Relaxed structures from a DFT study of these cases:
- a Si dangling bond (backed by two Ge and one Si) with added SH near the interface of HfO2/SiO2 on Si0.75Ge0.25(001) strained to Si
- a Si dangling bond (backed by two Ge and one Si) near the interface of HfO2/SiO2 on Si0.75Ge0.25(001) strained to Si

They can include metastable forms and reference structures, such as a clean host or a free molecule. Learned potentials proposed many of the starting structures, and made any amorphous part.

A periodic cell (Ge22H4Hf33O130SSi100), relaxed in r2SCAN:
290
Lattice="10.8885 0 0 0 10.8885 0 1.0626 -0.3853 38.1647" pbc="T T T"
O 2.788 2.786 0.099
O 8.319 8.118 0.148
Si 4.025 3.855 0.235
Si 9.471 9.269 0.209
Si 1.561 1.737 0.346
Si 2.026 7.102 0.282
Si 4.095 9.436 0.328
Si 7.218 6.956 0.41
Si 7.537 1.84 0.467
Si 9.213 3.634 0.654
Si 0.243 8.133 1.498
Ge 2.819 0.073 1.583
Si 8.507 0.061 1.635
Si 5.679 2.774 1.606
Si 3.055 5.515 1.637
Ge 5.595 8.167 1.638
Ge 0.074 2.686 1.889
Ge 8.24 5.397 1.855
Si 4.297 1.388 2.96
Ge 1.565 4.213 3.025
Si 9.806 6.801 2.989
Si 1.504 9.514 2.987
Ge 7.017 9.613 2.976
Si 4.324 6.8 3.12
Si 9.733 1.24 3.244
Si 6.859 4.07 3.198
Si 5.606 0.034 4.387
Ge 2.94 2.746 4.387
Si 2.901 8.194 4.382
Ge 8.403 8.172 4.371
Si 8.323 2.7 4.465
Si 0.194 5.504 4.454
Si 0.249 10.81 4.516
Si 5.612 5.471 4.557
Si 1.582 1.365 5.817
Si 6.958 1.354 5.787
Si 4.239 4.106 5.837
Si 9.723 4.092 5.798
Si 1.558 6.848 5.777
Si 7.032 6.832 5.836
Si 4.274 9.543 5.782
Si 9.732 9.505 5.824
Si 2.957 0.039 7.182
Ge 8.344 -0.002 7.17
Si 0.2 2.728 7.175
Ge 5.601 2.711 7.177
Ge 2.885 5.482 7.199
Si 8.398 5.471 7.187
Ge 11.062 8.131 7.204
Si 5.647 8.192 7.182
Si 9.728 1.369 8.548
Si 4.279 1.364 8.611
Si 1.525 4.099 8.575
Ge 6.992 4.117 8.561
Si 4.307 6.819 8.567
Si 9.711 6.787 8.626
Si 6.995 9.529 8.586
Ge 1.562 9.563 8.562
Si 11.028 -0.002 9.93
Si 2.935 2.788 9.923
Si 5.679 0.023 9.956
Ge 8.351 2.699 9.97
Si 11.08 5.438 9.978
Si 5.623 5.465 9.964
Ge 2.954 8.174 9.977
Si 8.35 8.177 9.965
Si 1.542 1.391 11.154
Si 9.69 4.106 11.313
Si 1.551 6.802 11.345
Si 6.975 6.824 11.31
Si 4.362 9.559 11.311
Si 6.992 1.339 11.415
Si 4.299 4.109 11.376
Si 9.685 9.539 11.371
Ge 2.947 0.102 12.53
Ge 11.046 2.651 12.569
Si 2.966 5.529 12.721
Ge 8.322 5.47 12.717
Si 11.086 8.176 12.7
Si 8.326 -0.029 12.817
Si 5.651 2.726 12.781
Ge 5.672 8.186 12.769
Ge 1.554 4.066 13.904
Si 1.635 9.59 13.897
Si 4.279 1.324 14.097
Si 9.759 1.311 14.087
Si 9.734 6.843 14.097
Si 6.973 4.096 14.182
Si 4.226 6.905 14.203
Ge 7.024 9.518 14.369
Si 2.632 2.497 15.249
Si 0.536 0.171 15.322
Si 8.703 2.963 15.338
Si 10.911 5.207 15.252
Si 3.248 8.761 15.372
Si 5.043 10.411 15.422
Si 5.828 5.753 15.464
Si 8.242 7.827 15.642
O 1.56 1.371 15.764
O 9.809 4.096 15.818
O 7.053 6.744 15.907
H 0.793 5.817 16.355
O 3.065 3.301 16.591
O 8.166 2.187 16.674
O 11.178 10.238 16.727
H 5.281 -0.046 16.831
O 2.463 8.636 16.842
O 5.099 5.407 16.882
O 8.892 8.071 17.136
Si 1.266 9.352 17.698
Si 2.591 3.372 18.134
O 6.47 3.553 18.056
Si 7.851 2.714 18.171
O 1.064 3.963 18.241
O 10.024 5.899 18.166
Si 5.306 4.651 18.286
Si 9.779 7.488 18.372
O 11.211 8.239 18.397
O 2.685 1.891 18.75
O 9.222 3.457 18.666
O 3.821 4.213 18.809
Si 10.499 4.48 18.815
O 1.956 10.254 18.851
O 7.437 1.497 19.126
O 5.942 5.581 19.452
Si 2.063 0.749 19.69
O 8.993 7.728 19.799
O 0.563 1.276 20.05
O 6.664 10.066 20.14
Si 7.528 0.542 20.411
O 10.729 4.732 20.385
O 9.124 0.254 20.593
O 2.925 0.563 21.04
Si 6.386 5.188 20.963
Si 10.385 1.03 21.213
O 7.83 4.53 21.231
Si 9.194 7.988 21.39
Hf 5.997 8.797 21.472
O 5.283 4.153 21.59
O 6.384 6.659 21.669
O 10.365 8.951 21.741
O 7.074 1.208 21.803
O 3.249 5.752 21.817
Hf 9.713 4.459 21.988
O 4.145 8.226 22.035
O 10.025 2.414 22.058
O 9.322 6.577 22.243
O 7.855 8.57 22.218
O 2.851 3.135 22.32
Si 3.887 4.36 22.344
O 1.546 7.692 22.305
O 11.037 0.276 22.494
Si 3.01 7.18 22.523
O 5.385 10.277 22.731
Hf 3.149 1.028 22.948
O 11.291 4.81 23.3
Hf 0.69 9.23 23.28
O 2.581 9.949 23.447
Hf 7.58 6.634 23.492
Hf 6.576 0.846 23.69
O 4.903 1.958 23.739
O 1.588 1.808 23.888
O 3.838 4.596 24.002
O 6.467 5.003 23.968
Hf 10.432 1.534 24.115
O 8.858 4.861 24.107
O 8.406 1.978 24.16
O 3.344 7.202 24.199
O 5.877 7.613 24.194
Hf 1.844 3.823 24.326
Hf 4.436 9.189 24.28
O 11.462 7.824 24.814
Hf 10.431 6.029 24.885
O 8.733 7.453 24.938
O 10.632 10.595 24.888
O 6.219 10.143 25.043
Hf 5.037 5.918 25.133
O 3.715 0.335 25.207
Hf 7.502 3.603 25.163
O 10.998 3.07 25.411
O 1.38 5.476 25.62
O 6.58 1.666 25.701
Hf 4.541 2.196 25.876
O 2.716 3.007 26.052
O 5.587 4.007 26.079
Hf 2.155 7.312 26.163
O 3.713 8.769 26.183
O 6.704 6.262 26.464
O 3.76 6.02 26.659
O 8.601 9.768 26.675
O 9.79 5.991 26.758
Hf 6.816 -0.246 26.907
Hf 8.299 7.582 26.93
Hf 10.519 10.416 26.944
O 1.451 0.771 26.994
O 1.277 9.114 27.019
O 7.998 3.75 27.055
Hf 3.014 10.47 27.052
O 9.923 1.449 27.184
Hf 0.938 2.711 27.308
O 4.689 0.883 27.503
O 6.493 8.803 27.687
Hf 6.51 4.907 28.035
O 1.947 6.901 28.225
O 9.971 7.942 28.171
O 7.268 1.13 28.341
O 10.391 3.908 28.348
Hf 8.878 2.492 28.529
O 2.24 3.789 28.47
O 4.904 3.656 28.593
Hf 3.378 5.468 28.644
O 8.019 6.17 28.691
Hf 9.951 5.849 28.901
O 5.231 6.374 28.989
O 2.754 9.727 29.014
O 10.617 10.332 29.026
Hf 0.827 8.507 29.13
Hf 5.603 1.881 29.352
O 0.928 1.858 29.497
Hf 5.782 8.312 29.517
O 7.295 3.462 29.554
O 5.422 10.471 29.795
O 3.735 1.499 30.047
Hf 2.361 2.96 30.346
O 11.067 6.927 30.264
O 9.277 1.876 30.424
O 2.925 5.103 30.533
O 7.4 8.204 30.497
Hf 3.62 10.357 30.65
Hf 10.899 0.483 30.741
O 9.527 4.672 30.858
O 4.394 8.444 30.986
O 0.898 9.352 31.041
O 5.84 2.515 31.39
Hf 7.927 3.225 31.549
O 1.942 0.85 31.76
O 1.048 3.69 31.773
Si 10.565 4.495 32.073
Si 7.712 8.388 32.071
O 3.481 3.363 32.232
O 7.096 4.909 32.255
Hf 11.159 7.856 32.294
O 9.868 0.09 32.427
O 2.385 7.201 32.4
O 9.164 7.815 32.355
O 7.456 9.931 32.456
Hf 2.498 5.174 32.605
Si 4.821 2.595 32.668
O 7.776 1.681 32.773
O 11.219 5.792 32.771
O 3.237 9.821 32.797
O 6.485 7.575 32.865
O 4.265 1.106 33.037
Hf 4.08 7.934 33.046
Si 8.394 0.228 33.069
Si 2.759 0.446 33.132
O 9.738 3.533 33.135
O 4.724 5.92 33.062
Si 6.369 5.928 33.239
O 5.418 3.309 34.01
O 11.169 8.74 34.072
O 1.959 0.684 34.48
O 2.463 5.229 34.566
O 8.244 0.045 34.694
O 7.149 5.882 34.672
Si 9.959 3.39 34.801
O 3.484 7.654 34.92
O 11.472 2.776 35.094
O 9.597 4.887 35.276
O 8.763 2.493 35.382
O 9.29 7.441 35.408
O 3.454 2.512 35.478
Si 5.084 2.771 35.529
Si 10.77 8.152 35.514
Si 1.928 1.9 35.562
Si 8.492 6.042 35.589
Si 2.511 6.505 35.559
Si 7.786 1.225 35.697
O 6.171 1.542 35.661
O 1.016 7.055 35.858
O 5.414 3.756 36.789
O 10.79 9.213 36.777
O 2.983 5.947 37.011
O 1.815 1.265 37.055
O 7.942 5.913 37.116
O 8.134 0.787 37.205
H 5.821 9.643 37.301
S 11.448 4.522 37.543
H 1.715 3.843 37.58
O 4.026 7.98 38.006

A periodic cell (Ge22H4Hf33O130SSi100), relaxed in r2SCAN:
290
Lattice="10.8885 0 0 0 10.8885 0 1.0626 -0.3853 38.1647" pbc="T T T"
O 2.83 2.743 0.092
O 8.336 8.113 0.134
Si 4.032 3.847 0.225
Si 9.485 9.268 0.207
Si 1.574 1.731 0.338
Si 2.048 7.104 0.278
Si 4.112 9.448 0.337
Si 7.549 1.837 0.448
Si 7.218 6.969 0.413
Si 9.224 3.644 0.608
Si 0.264 8.136 1.492
Ge 2.831 0.079 1.589
Si 8.519 0.06 1.625
Si 5.7 2.781 1.596
Si 3.061 5.504 1.628
Ge 5.605 8.175 1.647
Ge 8.274 5.409 1.821
Ge 0.075 2.677 1.879
Si 4.321 1.389 2.955
Ge 1.574 4.199 3.015
Si 9.83 6.801 2.98
Si 1.528 9.509 2.986
Ge 7.036 9.615 2.976
Si 4.338 6.787 3.111
Si 9.749 1.229 3.237
Si 6.9 4.072 3.175
Si 5.625 0.036 4.384
Ge 2.961 2.746 4.381
Si 0.213 5.499 4.446
Si 2.921 8.184 4.378
Ge 8.425 8.17 4.364
Si 8.346 2.696 4.456
Si 5.642 5.465 4.54
Si 0.27 10.804 4.51
Si 1.602 1.362 5.809
Si 6.978 1.355 5.781
Si 4.265 4.105 5.825
Si 9.742 4.089 5.79
Si 1.576 6.843 5.772
Si 7.051 6.829 5.827
Si 4.293 9.54 5.775
Si 9.752 9.502 5.819
Si 2.974 0.035 7.175
Ge 8.364 -0.003 7.163
Si 0.22 2.726 7.168
Ge 5.619 2.71 7.171
Ge 2.908 5.48 7.189
Si 8.415 5.468 7.179
Ge 11.081 8.127 7.199
Si 5.666 8.19 7.174
Si 9.747 1.368 8.541
Si 4.297 1.361 8.603
Si 1.546 4.096 8.566
Ge 7.009 4.116 8.555
Si 4.326 6.818 8.561
Si 9.729 6.784 8.619
Si 7.014 9.527 8.579
Ge 1.58 9.561 8.556
Si 5.696 0.021 9.949
Si 11.046 -0.004 9.924
Si 2.953 2.785 9.916
Ge 8.368 2.697 9.964
Si 11.099 5.435 9.969
Si 5.64 5.464 9.958
Ge 2.972 8.172 9.971
Si 8.367 8.175 9.958
Si 1.559 1.389 11.149
Si 9.707 4.105 11.306
Si 1.568 6.8 11.338
Si 6.991 6.823 11.304
Si 4.379 9.558 11.305
Si 7.009 1.338 11.408
Si 4.316 4.107 11.369
Si 9.702 9.537 11.365
Ge 2.964 0.101 12.525
Ge 11.062 2.65 12.563
Si 2.982 5.527 12.715
Ge 8.338 5.469 12.71
Si 11.102 8.174 12.694
Si 8.342 -0.03 12.811
Si 5.667 2.724 12.775
Ge 5.687 8.185 12.762
Ge 1.568 4.066 13.898
Si 1.65 9.589 13.891
Si 4.294 1.324 14.092
Si 9.773 1.311 14.081
Si 9.749 6.842 14.092
Si 6.988 4.096 14.175
Si 4.24 6.905 14.197
Ge 7.038 9.518 14.362
Si 2.646 2.496 15.243
Si 10.925 5.205 15.246
Si 0.55 0.169 15.315
Si 8.716 2.963 15.333
Si 3.262 8.761 15.368
Si 5.058 10.41 15.417
Si 5.842 5.753 15.458
Si 8.256 7.827 15.636
O 1.575 1.368 15.758
O 9.823 4.094 15.814
O 7.067 6.742 15.902
H 0.807 5.816 16.351
O 3.074 3.301 16.587
O 8.178 2.188 16.67
O 11.19 10.237 16.72
H 5.297 -0.048 16.825
O 2.476 8.638 16.838
O 5.109 5.408 16.875
O 8.903 8.073 17.13
Si 1.277 9.353 17.692
O 6.481 3.557 18.05
Si 2.599 3.374 18.13
Si 7.861 2.716 18.166
O 1.073 3.967 18.239
O 10.032 5.901 18.162
Si 5.314 4.653 18.28
Si 9.789 7.49 18.367
O 11.222 8.239 18.392
O 2.691 1.894 18.747
O 9.231 3.459 18.663
O 3.831 4.214 18.803
Si 10.507 4.482 18.811
O 1.963 10.256 18.847
O 7.443 1.501 19.122
O 5.948 5.583 19.447
Si 2.067 0.751 19.686
O 9.002 7.732 19.794
O 0.565 1.277 20.044
O 6.666 10.07 20.137
Si 7.53 0.546 20.408
O 10.733 4.735 20.382
O 9.126 0.258 20.593
O 2.927 0.567 21.037
Si 6.387 5.191 20.959
Si 10.388 1.034 21.209
O 7.831 4.534 21.23
Si 9.196 7.992 21.386
Hf 5.997 8.801 21.468
O 5.284 4.158 21.587
O 6.383 6.663 21.665
O 10.365 8.957 21.742
O 7.073 1.213 21.798
O 3.25 5.757 21.814
Hf 9.715 4.464 21.984
O 4.145 8.231 22.032
O 10.028 2.418 22.053
O 9.324 6.582 22.239
O 7.856 8.573 22.212
O 2.85 3.14 22.317
Si 3.887 4.364 22.341
O 1.546 7.696 22.304
O 11.043 0.282 22.49
Si 3.01 7.185 22.521
O 5.387 10.28 22.727
Hf 3.147 1.033 22.944
O 11.291 4.815 23.297
Hf 0.692 9.236 23.279
O 2.583 9.953 23.445
Hf 7.58 6.638 23.486
Hf 6.576 0.852 23.685
O 4.902 1.962 23.735
O 1.589 1.814 23.887
O 3.838 4.6 23.999
O 6.467 5.009 23.965
Hf 10.433 1.54 24.11
O 8.858 4.866 24.104
O 8.406 1.983 24.156
O 3.345 7.207 24.197
O 5.877 7.618 24.189
Hf 1.844 3.829 24.323
Hf 4.436 9.194 24.277
O 11.462 7.83 24.812
Hf 10.43 6.035 24.881
O 8.732 7.458 24.934
O 10.632 10.602 24.884
O 6.218 10.149 25.04
Hf 5.036 5.924 25.13
O 3.714 0.341 25.205
Hf 7.502 3.608 25.159
O 10.996 3.075 25.407
O 1.379 5.481 25.617
O 6.579 1.672 25.697
Hf 4.54 2.203 25.871
O 2.715 3.013 26.05
O 5.587 4.014 26.076
Hf 2.154 7.318 26.161
O 3.713 8.774 26.18
O 6.7 6.272 26.463
O 3.759 6.024 26.657
O 8.601 9.774 26.67
O 9.789 5.998 26.755
Hf 6.818 -0.238 26.902
Hf 8.298 7.588 26.926
Hf 10.519 10.422 26.94
O 1.45 0.777 26.993
O 1.277 9.121 27.018
Hf 3.014 10.477 27.05
O 7.995 3.758 27.052
O 9.92 1.455 27.18
Hf 0.935 2.717 27.305
O 4.687 0.892 27.5
O 6.492 8.815 27.689
Hf 6.507 4.916 28.03
O 1.944 6.905 28.222
O 9.97 7.948 28.168
O 7.264 1.137 28.337
O 10.387 3.916 28.345
Hf 8.875 2.498 28.526
O 2.235 3.791 28.47
O 4.9 3.668 28.59
Hf 3.376 5.469 28.641
O 8.018 6.175 28.687
Hf 9.95 5.856 28.897
O 5.225 6.385 28.988
O 2.756 9.734 29.014
O 10.613 10.337 29.022
Hf 0.827 8.514 29.127
Hf 5.596 1.888 29.347
O 0.916 1.865 29.493
O 7.289 3.468 29.547
Hf 5.773 8.323 29.515
O 5.417 10.487 29.799
O 3.725 1.511 30.04
Hf 2.347 2.965 30.349
O 11.065 6.935 30.262
O 9.271 1.885 30.422
O 2.913 5.105 30.53
O 7.386 8.193 30.5
Hf 10.891 0.489 30.737
Hf 3.613 10.374 30.653
O 9.52 4.682 30.857
O 4.395 8.461 30.992
O 0.896 9.362 31.037
O 5.83 2.523 31.385
Hf 7.915 3.235 31.54
O 1.931 0.864 31.754
O 1.032 3.695 31.784
Si 10.552 4.51 32.078
Si 7.706 8.394 32.07
O 3.474 3.371 32.231
O 7.076 4.921 32.233
Hf 11.157 7.865 32.288
O 9.861 0.091 32.425
O 2.383 7.204 32.383
O 9.164 7.836 32.353
O 7.445 9.94 32.438
Hf 2.49 5.179 32.602
Si 4.813 2.599 32.665
O 7.772 1.688 32.761
O 11.21 5.805 32.774
O 3.215 9.832 32.797
O 6.49 7.582 32.883
O 4.255 1.108 33.022
Hf 4.069 7.947 33.041
Si 8.382 0.234 33.059
Si 2.744 0.461 33.133
O 9.706 3.575 33.15
O 4.721 5.935 33.078
Si 6.368 5.932 33.238
O 5.411 3.306 34.008
O 11.19 8.716 34.081
O 1.946 0.719 34.475
O 2.454 5.243 34.562
O 8.22 0.044 34.682
O 7.177 5.848 34.656
Si 9.928 3.377 34.806
O 3.443 7.689 34.909
O 11.427 2.755 35.101
O 8.706 2.502 35.358
O 9.626 4.865 35.373
O 9.291 7.424 35.401
O 3.436 2.533 35.478
Si 5.065 2.772 35.529
Si 10.77 8.136 35.518
Si 1.912 1.916 35.59
Si 8.491 6.03 35.604
Si 2.507 6.518 35.553
Si 7.754 1.22 35.688
O 6.139 1.528 35.66
O 11.876 7.006 35.883
O 5.418 3.759 36.781
H 11.209 5.089 36.837
O 10.801 9.204 36.77
O 1.848 1.194 37.047
O 3.017 5.981 36.991
O 7.912 5.936 37.119
O 8.129 0.786 37.191
H 5.843 9.652 37.311
S 11.839 4.214 37.64
O 4.049 7.988 38.018

A periodic cell (Ge22H4Hf33O130SSi100), relaxed in HSE06:
290
Lattice="10.8885 0 0 0 10.8885 0 1.0626 -0.3853 38.1647" pbc="T T T"
O 2.83 2.729 0.12
Si 4.027 3.833 0.243
O 8.329 8.111 0.164
Si 9.481 9.258 0.223
Si 2.037 7.094 0.289
Si 4.097 9.437 0.348
Si 1.571 1.723 0.353
Si 7.211 6.968 0.427
Si 7.544 1.834 0.468
Si 9.213 3.633 0.637
Si 0.257 8.127 1.508
Ge 2.824 0.071 1.604
Si 8.515 0.053 1.635
Si 5.695 2.773 1.615
Si 3.054 5.495 1.636
Ge 5.593 8.168 1.66
Ge 8.265 5.404 1.837
Ge 0.07 2.668 1.897
Si 4.317 1.38 2.966
Ge 1.569 4.196 3.025
Si 9.826 6.794 2.991
Si 1.52 9.501 2.998
Ge 7.029 9.611 2.984
Si 4.33 6.776 3.122
Si 6.891 4.066 3.189
Si 9.742 1.217 3.25
Si 5.619 0.03 4.393
Ge 2.955 2.739 4.387
Si 2.916 8.177 4.385
Ge 8.418 8.163 4.369
Si 8.341 2.69 4.461
Si 0.206 5.492 4.455
Si 0.264 10.794 4.521
Si 5.634 5.459 4.551
Si 1.596 1.356 5.814
Si 6.972 1.35 5.784
Si 4.257 4.098 5.831
Si 9.736 4.082 5.795
Si 1.569 6.838 5.774
Si 7.045 6.824 5.833
Si 4.287 9.533 5.779
Si 9.744 9.494 5.825
Si 2.969 0.03 7.176
Ge 8.357 -0.008 7.164
Si 0.214 2.719 7.17
Ge 5.613 2.703 7.173
Ge 2.9 5.474 7.191
Si 8.41 5.462 7.18
Ge 11.074 8.12 7.202
Si 5.66 8.184 7.176
Si 9.742 1.362 8.541
Si 4.29 1.354 8.605
Si 1.538 4.09 8.567
Ge 7.003 4.111 8.555
Si 4.321 6.813 8.559
Si 9.722 6.776 8.621
Si 7.007 9.521 8.579
Ge 1.574 9.556 8.556
Si 5.69 0.015 9.946
Si 11.038 -0.009 9.92
Si 2.946 2.781 9.912
Ge 8.362 2.691 9.962
Si 11.094 5.429 9.968
Si 5.632 5.459 9.953
Ge 2.967 8.168 9.969
Si 8.36 8.17 9.953
Si 1.551 1.384 11.14
Si 9.702 4.101 11.301
Si 1.562 6.795 11.334
Si 6.983 6.819 11.293
Si 4.375 9.553 11.302
Si 7.001 1.331 11.405
Si 4.308 4.103 11.363
Si 9.696 9.532 11.358
Ge 2.959 0.099 12.515
Ge 11.055 2.643 12.554
Si 2.981 5.527 12.707
Ge 8.331 5.467 12.697
Si 11.095 8.169 12.684
Si 8.337 -0.037 12.802
Si 5.658 2.72 12.765
Ge 5.684 8.179 12.756
Ge 1.564 4.064 13.883
Si 1.644 9.583 13.877
Si 4.287 1.321 14.082
Si 9.764 1.304 14.071
Si 9.74 6.841 14.079
Si 6.98 4.094 14.158
Si 4.238 6.902 14.191
Ge 7.035 9.51 14.352
Si 2.638 2.492 15.231
Si 10.911 5.199 15.225
Si 0.546 0.165 15.297
Si 8.703 2.958 15.314
Si 5.843 5.749 15.449
Si 3.258 8.76 15.35
Si 5.053 10.405 15.397
Si 8.252 7.822 15.63
O 1.566 1.365 15.729
O 9.807 4.09 15.78
O 7.065 6.738 15.887
H 0.781 5.802 16.339
O 3.054 3.291 16.579
O 8.162 2.195 16.654
O 11.195 10.238 16.704
H 5.292 -0.058 16.806
O 2.48 8.646 16.823
O 5.122 5.392 16.867
O 8.901 8.065 17.122
Si 1.281 9.358 17.675
Si 2.585 3.376 18.12
O 6.468 3.536 18.061
Si 7.857 2.712 18.154
O 1.066 3.977 18.236
O 10.041 5.91 18.166
Si 5.311 4.641 18.274
Si 9.793 7.497 18.36
O 11.224 8.247 18.372
O 9.221 3.471 18.636
O 2.667 1.901 18.746
O 3.822 4.212 18.784
Si 10.499 4.486 18.805
O 1.963 10.261 18.832
O 7.466 1.492 19.111
O 5.939 5.567 19.445
Si 2.055 0.751 19.678
O 9.019 7.746 19.789
O 11.438 1.254 20.043
O 6.656 10.073 20.128
Si 7.523 0.544 20.402
O 10.71 4.716 20.377
O 9.114 0.25 20.609
O 2.914 0.576 21.027
Si 6.37 5.188 20.961
Si 10.379 1.025 21.213
O 7.809 4.534 21.245
Si 9.19 7.985 21.385
Hf 5.987 8.796 21.452
O 5.263 4.165 21.592
O 6.363 6.66 21.659
O 7.056 1.211 21.787
O 3.234 5.765 21.828
O 10.347 8.946 21.778
Hf 9.699 4.46 21.985
O 4.142 8.232 22.037
O 10.022 2.409 22.053
O 9.307 6.572 22.228
O 7.841 8.555 22.195
O 2.839 3.153 22.328
O 1.547 7.711 22.31
Si 3.873 4.374 22.351
O 11.035 0.279 22.493
Si 3.006 7.195 22.529
O 5.404 10.261 22.731
Hf 3.125 1.04 22.935
O 11.265 4.807 23.306
Hf 0.69 9.241 23.291
O 2.587 9.962 23.443
Hf 7.566 6.636 23.481
Hf 6.567 0.852 23.676
O 4.881 1.942 23.728
O 1.574 1.824 23.879
O 3.828 4.605 24.005
O 6.457 5.011 23.979
Hf 10.426 1.547 24.107
O 8.842 4.868 24.103
O 8.394 1.988 24.156
O 3.34 7.216 24.201
O 5.869 7.612 24.2
Hf 1.831 3.834 24.332
Hf 4.435 9.198 24.282
O 11.453 7.833 24.819
Hf 10.415 6.038 24.882
O 8.719 7.445 24.933
O 10.63 10.616 24.891
O 6.21 10.16 25.045
Hf 5.029 5.922 25.143
O 3.702 0.339 25.221
Hf 7.488 3.612 25.169
O 10.993 3.069 25.414
O 1.365 5.489 25.61
O 6.563 1.681 25.681
Hf 4.526 2.195 25.861
O 2.703 3.012 26.048
O 5.575 4.012 26.086
Hf 2.146 7.32 26.168
O 3.698 8.779 26.181
O 6.689 6.272 26.477
O 3.744 6.029 26.664
O 8.601 9.772 26.673
O 9.777 6.002 26.757
Hf 6.82 -0.236 26.903
Hf 8.294 7.583 26.931
Hf 10.518 10.432 26.946
O 1.446 0.777 27.009
O 1.271 9.124 27.029
O 7.977 3.756 27.064
Hf 3.008 10.476 27.063
O 9.919 1.46 27.199
Hf 0.926 2.714 27.313
O 4.681 0.904 27.502
O 6.497 8.827 27.701
Hf 6.501 4.921 28.044
O 1.934 6.904 28.224
O 9.965 7.937 28.176
O 7.252 1.146 28.334
O 10.378 3.917 28.35
Hf 8.865 2.503 28.535
O 2.23 3.787 28.477
O 4.898 3.684 28.616
Hf 3.369 5.468 28.647
O 8.013 6.178 28.691
Hf 9.945 5.861 28.899
O 5.211 6.398 28.994
O 2.754 9.729 29.027
O 10.61 10.332 29.025
Hf 0.82 8.514 29.131
Hf 5.588 1.891 29.352
O 0.909 1.866 29.513
Hf 5.771 8.333 29.526
O 7.283 3.464 29.562
O 5.405 10.49 29.796
O 3.722 1.514 30.05
O 11.057 6.936 30.267
O 9.257 1.876 30.425
Hf 2.342 2.968 30.357
O 2.896 5.099 30.533
O 7.378 8.207 30.517
Hf 10.88 0.484 30.742
Hf 3.61 10.378 30.665
O 9.524 4.664 30.88
O 4.405 8.477 31.013
O 0.878 9.358 31.04
O 5.833 2.511 31.4
Hf 7.913 3.231 31.554
O 1.929 0.851 31.763
O 1.04 3.692 31.802
Si 10.559 4.501 32.095
Si 7.709 8.398 32.082
O 3.482 3.379 32.228
O 7.076 4.913 32.256
Hf 11.155 7.861 32.295
O 9.859 0.094 32.434
O 2.39 7.206 32.393
O 9.165 7.84 32.354
O 7.45 9.939 32.462
Hf 2.493 5.183 32.608
Si 4.809 2.596 32.672
O 7.782 1.688 32.776
O 11.219 5.802 32.772
O 3.216 9.834 32.809
O 6.501 7.581 32.895
O 4.242 1.111 33.025
Si 8.387 0.235 33.074
Si 2.737 0.458 33.143
O 4.733 5.946 33.093
Hf 4.071 7.949 33.057
O 9.723 3.574 33.176
Si 6.376 5.935 33.252
O 5.398 3.293 34.022
O 11.182 8.701 34.095
O 1.942 0.721 34.483
O 2.458 5.252 34.565
O 8.226 0.046 34.696
O 7.183 5.852 34.67
Si 9.938 3.373 34.83
O 3.448 7.688 34.924
O 11.435 2.753 35.13
O 8.721 2.492 35.376
O 9.619 4.855 35.399
O 9.297 7.412 35.421
O 3.438 2.515 35.498
Si 5.065 2.758 35.543
Si 10.773 8.127 35.534
Si 1.915 1.907 35.609
Si 8.492 6.025 35.623
Si 2.512 6.518 35.563
Si 7.761 1.218 35.702
O 6.148 1.524 35.666
O 11.883 7.006 35.895
O 5.414 3.736 36.8
O 10.8 9.188 36.789
H 11.204 5.063 36.863
O 3.009 5.976 37.003
O 1.855 1.179 37.06
O 7.908 5.939 37.134
O 8.124 0.793 37.208
H 5.825 9.635 37.318
S 11.831 4.193 37.67
O 4.03 7.982 38.039
